Relaxed surfaces of YBa2Cu4O8 (Cmmm)

Miller indices refer to the conventional cell with roughly a = 3.9 Å, b = 27.2 Å, c = 3.8 Å. A slab's termination, or an adsorbate's site, needn't be the most stable one. Unless it was free, the lattice is the bulk crystal's, which may come from another functional.

A (010) slab (4 Ba, 8 Cu, 16 O and 2 Y atoms), relaxed in r2SCAN with the first 8 atoms held:
30
Lattice="5.4534 0 0 0.0071 5.4534 0 0 0 27.3381" pbc="T T F"
Ba 2.727 0 13.206
Ba 0.003 2.727 13.206
O 0 0 13.495
O 2.73 2.727 13.495
Cu 0 0 15.314
Cu 2.73 2.727 15.314
O 4.092 1.363 15.46
O 1.369 4.09 15.46
Cu 0 0 7.911
Cu 2.73 2.726 7.911
O 1.365 1.363 8.219
O 4.092 1.363 8.213
O 1.369 4.09 8.213
O 4.096 4.09 8.219
Y 2.727 0 9.481
Y 0.004 2.727 9.481
O 1.365 1.364 11.044
O 4.092 1.363 11.025
O 1.369 4.09 11.025
O 4.095 4.09 11.044
Cu 0 0 11.246
Cu 2.73 2.727 11.246
O 0 0 17.204
O 2.73 2.727 17.204
Cu 4.092 1.364 17.347
Cu 1.368 4.09 17.347
Ba 1.364 1.364 19.143
Ba 4.095 4.091 19.143
O 4.091 1.364 19.254
O 1.368 4.091 19.254

A (151) slab (12 Ba, 24 Cu, 48 O and 6 Y atoms, net moment 2.1 μB), relaxed in r2SCAN:
90
Lattice="5.4534 0 0 1.3546 15.1662 0 0 0 31.3686" pbc="T T F"
Cu 3.017 0.332 8.643
Ba 5.606 2.197 8.804
O 5.583 14.139 8.817
O 2.832 2.156 8.917
O 4.318 4.415 8.867
O 2.872 14.505 9.105
Cu 4.279 6.102 9.535
Cu 2.838 3.822 9.77
Y 4.127 12.712 9.868
O 4.404 7.768 10.13
Ba 1.505 8.436 10.217
Cu 1.397 14.15 10.24
O 2.845 10.885 10.311
O 5.456 10.891 10.326
O 2.711 5.506 10.555
O 1.392 3.412 10.971
O 5.373 1.139 11.228
Cu 4.149 10.127 11.348
Ba 2.689 0.901 11.516
O 5.456 13.48 11.507
O 2.716 13.462 11.556
Cu 1.343 5.128 11.779
Y 1.398 11.537 12.036
Cu 5.429 2.736 12.123
O 1.399 6.815 12.52
O 2.788 9.606 12.549
O 5.462 9.633 12.6
Ba 4.137 7 12.702
Cu 4.109 13.006 12.875
O 5.454 4.395 13
O 4.14 2.198 13.466
Cu 1.392 8.742 13.659
Ba 1.377 14.768 13.727
O 5.49 12.161 13.934
O 4.141 14.974 13.918
O 2.749 12.125 13.953
Cu 4.115 3.884 14.273
Y 4.11 10.273 14.491
Cu 2.781 1.464 14.701
O 2.741 8.395 14.997
O 5.484 8.383 15.014
O 4.105 5.517 15.08
Ba 1.382 5.768 15.153
Cu 1.372 11.74 15.261
O 2.777 3.179 15.437
O 1.336 0.956 15.932
Cu 4.095 7.562 16.107
Ba 4.086 13.534 16.215
O 1.363 13.785 16.288
O 2.726 10.907 16.372
O 5.437 10.919 16.355
Cu 1.332 2.672 16.667
Y 1.358 9.029 16.877
Cu 5.451 0.252 17.095
O 5.431 7.141 17.435
O 2.718 7.177 17.416
O 1.327 4.328 17.451
Ba 4.091 4.534 17.642
Cu 4.076 10.56 17.71
O 5.426 1.938 17.903
O 5.467 14.907 18.368
Cu 1.358 6.296 18.494
Ba 1.33 12.302 18.667
O 2.68 9.696 18.82
O 5.459 9.669 18.769
O 4.069 12.487 18.848
Cu 4.138 1.4 19.246
Y 4.069 7.765 19.333
Cu 4.124 14.174 19.59
O 2.752 5.84 19.812
Ba 1.424 3.235 19.853
O 5.465 5.822 19.862
Cu 1.318 9.175 20.021
O 4.193 2.997 20.141
O 2.721 0.724 20.398
O 2.756 13.796 20.814
O 5.465 8.411 21.043
Cu 4.071 5.152 21.128
O 2.623 8.417 21.057
Ba 3.962 10.866 21.151
O 1.064 11.534 21.238
Y 1.34 6.59 21.501
Cu 1.275 0.313 21.599
Cu 1.189 13.2 21.833
O 2.596 4.797 22.264
O 1.281 1.98 22.451
O 6.603 14.887 22.502
Ba 3.961 1.939 22.564
O 5.338 5.163 22.552
Cu 1.096 3.804 22.726

A (061) slab (16 Ba, 32 Cu, 64 O and 8 Y atoms), relaxed in r2SCAN:
120
Lattice="7.7073 0 0 -1.9268 17.8198 0 0 0 28.2739" pbc="T T F"
O 0 2.875 8.285
O 3.854 2.875 8.285
Ba 1.927 1.508 8.947
Ba 5.781 1.508 8.947
Cu 0 4.428 9.107
Cu 3.854 4.428 9.106
O 1.927 13.314 9.136
O 5.781 13.314 9.136
O 0 16.373 9.233
O 3.854 16.373 9.233
O 1.927 4.554 9.275
O 5.78 4.554 9.275
Cu 1.927 16.61 9.574
Cu 5.781 16.61 9.574
Y 0 14.138 9.897
Y 3.854 14.138 9.897
O 0 6.026 10.118
O 3.854 6.026 10.118
Cu 1.927 11.813 10.235
Cu 5.781 11.813 10.235
Cu 1.927 6.076 10.291
Cu 5.781 6.076 10.291
Ba 0 8.929 10.37
Ba 3.854 8.929 10.37
O 0 11.759 10.362
O 3.854 11.759 10.362
O 0 0.435 10.7
O 3.854 0.435 10.7
O 1.927 15.336 11.049
O 5.781 15.336 11.049
O 1.927 7.541 11.402
O 5.781 7.541 11.402
O 1.927 10.498 11.651
O 5.781 10.498 11.651
Cu 0 1.915 11.781
Cu 3.854 1.915 11.781
O 1.927 1.983 11.927
O 5.781 1.983 11.927
O 0 13.909 12.255
O 3.854 13.909 12.255
Ba 0 16.933 12.283
Ba 3.854 16.933 12.283
Cu 1.927 14.096 12.434
Cu 5.781 14.096 12.434
Y 0 11.596 12.717
Y 3.854 11.596 12.717
O 0 3.351 13.006
O 3.854 3.35 13.006
Cu 1.927 9.109 13.036
Cu 5.781 9.109 13.036
Cu 1.927 3.441 13.094
Cu 5.781 3.441 13.094
Ba 0 6.266 13.09
Ba 3.854 6.266 13.09
O 0 9.257 13.146
O 3.854 9.257 13.146
O 1.927 12.599 13.649
O 5.781 12.599 13.649
O 1.927 15.767 13.998
O 5.781 15.767 13.998
O 1.927 4.833 14.276
O 5.781 4.833 14.276
O 1.927 8.001 14.625
O 5.781 8.001 14.625
O 0 11.343 15.128
O 3.854 11.343 15.128
Cu 1.927 11.49 15.237
Cu 5.781 11.49 15.237
Ba 0 14.334 15.184
Ba 3.854 14.334 15.184
Cu 1.927 17.159 15.18
Cu 5.781 17.159 15.18
O 0 17.249 15.268
O 3.854 17.249 15.268
Y 0 9.004 15.557
Y 3.854 9.004 15.557
Cu 1.927 6.504 15.84
Cu 5.781 6.503 15.84
Ba 0 3.667 15.991
Ba 3.854 3.667 15.991
O 0 6.691 16.019
O 3.854 6.691 16.019
O 0 0.797 16.347
O 3.854 0.797 16.347
Cu 1.927 0.866 16.493
Cu 5.781 0.866 16.493
O 1.927 10.101 16.623
O 5.781 10.101 16.623
O 1.927 13.059 16.872
O 5.781 13.059 16.872
O 1.927 5.264 17.224
O 5.781 5.264 17.224
O 1.927 2.345 17.574
O 5.78 2.345 17.574
O 0 8.841 17.912
O 3.854 8.841 17.912
Ba 0 11.671 17.903
Ba 3.854 11.671 17.903
Cu 1.927 8.787 18.039
Cu 5.781 8.787 18.039
Cu 1.927 14.524 17.983
Cu 5.781 14.524 17.983
O 0 14.574 18.156
O 3.854 14.574 18.156
Y 0 6.462 18.377
Y 3.854 6.462 18.377
Cu 1.927 3.99 18.7
Cu 5.781 3.99 18.7
O 0 4.227 19.041
O 3.854 4.227 19.041
O 1.927 16.046 18.999
O 5.781 16.046 18.999
O 1.927 7.286 19.138
O 5.781 7.286 19.138
Cu 0 16.172 19.167
Cu 3.854 16.172 19.167
Ba 0 1.272 19.327
Ba 3.854 1.272 19.327
O 0 17.725 19.989
O 3.854 17.725 19.989

A (021) slab (12 Ba, 24 Cu, 48 O and 6 Y atoms), relaxed in r2SCAN:
90
Lattice="7.7073 0 0 -1.9268 14.0866 0 0 0 26.1543" pbc="T T F"
O 1.927 0.353 8.035
O 5.78 0.353 8.035
Cu 0 0.839 8.13
Cu 3.854 0.839 8.13
Ba 0 9.208 8.486
Ba 3.854 9.208 8.486
O 0 2.646 8.779
O 3.853 2.646 8.779
Cu 0 4.451 8.87
Cu 3.854 4.451 8.87
O 1.927 11.233 8.876
O 5.781 11.233 8.876
O 1.927 4.642 9.062
O 5.781 4.642 9.062
O 0 6.336 9.226
O 3.854 6.336 9.226
Cu 1.927 6.452 9.405
Cu 5.781 6.452 9.405
Y 0 12.706 9.473
Y 3.854 12.706 9.473
O 1.927 8.24 9.857
O 5.78 8.24 9.857
O 1.927 13.946 9.931
O 5.781 13.946 9.931
Ba 1.927 2.085 10.446
Ba 5.78 2.085 10.446
Cu 1.927 10.566 10.706
Cu 5.781 10.566 10.706
O 0 10.645 10.759
O 3.854 10.645 10.759
O 0 13.355 11.697
O 3.854 13.356 11.697
Cu 1.927 13.593 11.797
Cu 5.781 13.593 11.797
Ba 0 7.931 11.964
Ba 3.854 7.931 11.964
O 0 1.636 12.523
O 3.854 1.636 12.523
O 1.927 10.1 12.587
O 5.781 10.1 12.587
Cu 0 3.416 12.913
Cu 3.853 3.416 12.913
O 1.927 3.543 12.926
O 5.78 3.543 12.926
Y 0 11.444 13.077
Y 3.854 11.444 13.077
O 0 5.259 13.228
O 3.854 5.259 13.228
Cu 1.927 5.385 13.241
Cu 5.781 5.385 13.241
O 1.927 7.165 13.631
O 5.781 7.165 13.631
O 1.927 12.788 13.567
O 5.781 12.788 13.567
Ba 1.927 0.871 14.19
Ba 5.78 0.871 14.19
Cu 1.927 9.295 14.357
Cu 5.781 9.295 14.357
O 0 9.533 14.458
O 3.854 9.533 14.458
O 0 12.243 15.395
O 3.854 12.243 15.396
Cu 1.927 12.322 15.448
Cu 5.78 12.322 15.448
Ba 0 6.717 15.709
Ba 3.854 6.717 15.709
O 1.927 8.942 16.224
O 5.78 8.942 16.224
O 0 0.561 16.297
O 3.854 0.561 16.297
Cu 0 2.35 16.749
Cu 3.853 2.35 16.749
Y 0 10.182 16.681
Y 3.853 10.182 16.681
O 1.927 2.465 16.928
O 5.78 2.465 16.928
O 0 4.159 17.092
O 3.853 4.159 17.092
Cu 1.927 4.35 17.284
Cu 5.78 4.35 17.284
O 1.927 11.655 17.278
O 5.78 11.655 17.278
O 1.927 6.156 17.375
O 5.781 6.156 17.375
Ba 0 13.68 17.668
Ba 3.854 13.68 17.668
Cu 1.927 7.963 18.025
Cu 5.781 7.963 18.025
O 0 8.448 18.119
O 3.854 8.448 18.119
